Relaxed structures from a DFT study of CuF adsorbed on Cu(111)

They can include metastable forms and reference structures, such as a clean host or a free molecule. Learned potentials proposed many of the starting structures, and made any amorphous part.

A slab (Cu65F), relaxed in rev-vdW-DF2 with the first 32 atoms held:
66
Lattice="10.2041 0 0 -5.102 8.837 0 0 0 22.5" pbc="T T F"
Cu 1.276 0.736 6
Cu 3.826 0.736 6
Cu 6.378 0.736 6
Cu 8.929 0.736 6
Cu 0 2.946 6
Cu 2.551 2.946 6
Cu 5.102 2.946 6
Cu 7.653 2.946 6
Cu -1.276 5.155 6
Cu 1.275 5.155 6
Cu 3.826 5.155 6
Cu 6.378 5.155 6
Cu -2.551 7.364 6
Cu 0 7.364 6
Cu 2.551 7.364 6
Cu 5.102 7.364 6
Cu 0 0 8.083
Cu 2.551 0 8.083
Cu 5.102 0 8.083
Cu 7.653 0 8.083
Cu -1.276 2.209 8.083
Cu 1.275 2.209 8.083
Cu 3.826 2.209 8.083
Cu 6.378 2.209 8.083
Cu -2.551 4.418 8.083
Cu 0 4.418 8.083
Cu 2.551 4.418 8.083
Cu 5.102 4.418 8.083
Cu -3.827 6.628 8.083
Cu -1.276 6.628 8.083
Cu 1.276 6.628 8.083
Cu 3.826 6.628 8.083
Cu 5.07 1.491 10.145
Cu 7.621 1.491 10.147
Cu -2.581 5.908 10.139
Cu 5.069 5.908 10.14
Cu -3.858 8.121 10.14
Cu 1.243 8.119 10.147
Cu 3.798 8.117 10.148
Cu -0.029 1.489 10.158
Cu 2.517 1.489 10.156
Cu -1.308 3.703 10.157
Cu 1.245 3.7 10.151
Cu 3.796 3.704 10.156
Cu 6.344 3.701 10.151
Cu -0.034 5.909 10.157
Cu 2.523 5.908 10.158
Cu -1.309 8.12 10.151
Cu 1.238 0.752 12.227
Cu 3.792 0.764 12.207
Cu 6.338 0.759 12.207
Cu 8.886 0.762 12.207
Cu -0.037 2.968 12.213
Cu 2.513 2.967 12.216
Cu 5.061 2.962 12.207
Cu 7.615 2.962 12.205
Cu -1.32 5.181 12.225
Cu 1.238 5.176 12.213
Cu 3.794 5.18 12.227
Cu 6.339 5.16 12.204
Cu -2.575 7.395 12.204
Cu -0.033 7.389 12.205
Cu 2.507 7.388 12.207
Cu 5.049 7.395 12.205
Cu 6.337 6.651 14.086
F 6.374 6.629 15.844

A slab (Cu65F), relaxed in rev-vdW-DF2 with the first 32 atoms held:
66
Lattice="10.2041 0 0 -5.102 8.837 0 0 0 22.5" pbc="T T F"
Cu 1.276 0.736 6
Cu 3.826 0.736 6
Cu 6.378 0.736 6
Cu 8.929 0.736 6
Cu 0 2.946 6
Cu 2.551 2.946 6
Cu 5.102 2.946 6
Cu 7.653 2.946 6
Cu -1.276 5.155 6
Cu 1.275 5.155 6
Cu 3.826 5.155 6
Cu 6.378 5.155 6
Cu -2.551 7.364 6
Cu 0 7.364 6
Cu 2.551 7.364 6
Cu 5.102 7.364 6
Cu 0 0 8.083
Cu 2.551 0 8.083
Cu 5.102 0 8.083
Cu 7.653 0 8.083
Cu -1.276 2.209 8.083
Cu 1.275 2.209 8.083
Cu 3.826 2.209 8.083
Cu 6.378 2.209 8.083
Cu -2.551 4.418 8.083
Cu 0 4.418 8.083
Cu 2.551 4.418 8.083
Cu 5.102 4.418 8.083
Cu -3.827 6.628 8.083
Cu -1.276 6.628 8.083
Cu 1.276 6.628 8.083
Cu 3.826 6.628 8.083
Cu -0.031 1.503 10.147
Cu 7.623 1.502 10.144
Cu -2.575 5.89 10.132
Cu -0.032 5.891 10.13
Cu -3.868 8.124 10.126
Cu -1.304 8.129 10.148
Cu 1.261 8.128 10.125
Cu 3.797 8.125 10.143
Cu 2.544 1.471 10.198
Cu 5.051 1.472 10.197
Cu -1.308 3.715 10.174
Cu 1.249 3.694 10.156
Cu 3.798 3.693 10.155
Cu 6.345 3.696 10.157
Cu 2.517 5.906 10.157
Cu 5.075 5.904 10.158
Cu -2.67 7.368 12.107
Cu 0.054 7.369 12.102
Cu 1.21 0.763 12.198
Cu 6.374 0.766 12.202
Cu 8.893 0.769 12.212
Cu -0.04 2.981 12.217
Cu 2.516 2.967 12.217
Cu 5.071 2.966 12.219
Cu 7.623 2.978 12.218
Cu 1.242 5.169 12.23
Cu 3.793 5.168 12.215
Cu 6.343 5.167 12.229
Cu 2.541 7.386 12.203
Cu 5.045 7.386 12.206
Cu -1.309 5.215 12.313
Cu 3.796 0.728 12.399
Cu -1.304 7.08 14.001
F 3.785 0.129 14.383

A slab (Cu65F), relaxed in rev-vdW-DF2 with the first 32 atoms held:
66
Lattice="10.2041 0 0 -5.102 8.837 0 0 0 22.5" pbc="T T F"
Cu 1.276 0.736 6
Cu 3.826 0.736 6
Cu 6.378 0.736 6
Cu 8.929 0.736 6
Cu 0 2.946 6
Cu 2.551 2.946 6
Cu 5.102 2.946 6
Cu 7.653 2.946 6
Cu -1.276 5.155 6
Cu 1.275 5.155 6
Cu 3.826 5.155 6
Cu 6.378 5.155 6
Cu -2.551 7.364 6
Cu 0 7.364 6
Cu 2.551 7.364 6
Cu 5.102 7.364 6
Cu 0 0 8.083
Cu 2.551 0 8.083
Cu 5.102 0 8.083
Cu 7.653 0 8.083
Cu -1.276 2.209 8.083
Cu 1.275 2.209 8.083
Cu 3.826 2.209 8.083
Cu 6.378 2.209 8.083
Cu -2.551 4.418 8.083
Cu 0 4.418 8.083
Cu 2.551 4.418 8.083
Cu 5.102 4.418 8.083
Cu -3.827 6.628 8.083
Cu -1.276 6.628 8.083
Cu 1.276 6.628 8.083
Cu 3.826 6.628 8.083
Cu -0.032 1.49 10.149
Cu 2.519 1.489 10.148
Cu -1.305 3.7 10.149
Cu 1.244 3.7 10.135
Cu 3.796 3.701 10.148
Cu 6.346 3.702 10.149
Cu -0.03 5.907 10.15
Cu 2.519 5.91 10.15
Cu -1.309 8.117 10.149
Cu 3.796 8.117 10.146
Cu 5.071 1.49 10.152
Cu 7.623 1.491 10.151
Cu -2.579 5.907 10.158
Cu 5.066 5.907 10.157
Cu -3.859 8.123 10.157
Cu 1.245 8.116 10.151
Cu 1.237 0.761 12.23
Cu 3.791 0.754 12.205
Cu 6.34 0.757 12.212
Cu 8.887 0.753 12.206
Cu -0.048 2.961 12.207
Cu 2.524 2.961 12.2
Cu 5.068 2.966 12.205
Cu 7.612 2.965 12.202
Cu -1.311 5.174 12.228
Cu 1.238 5.186 12.211
Cu 3.785 5.174 12.231
Cu 6.338 5.176 12.212
Cu -2.59 7.386 12.212
Cu -0.038 7.388 12.202
Cu 2.515 7.389 12.206
Cu 5.061 7.387 12.212
Cu 1.249 3.688 14.096
F 1.215 3.678 15.855
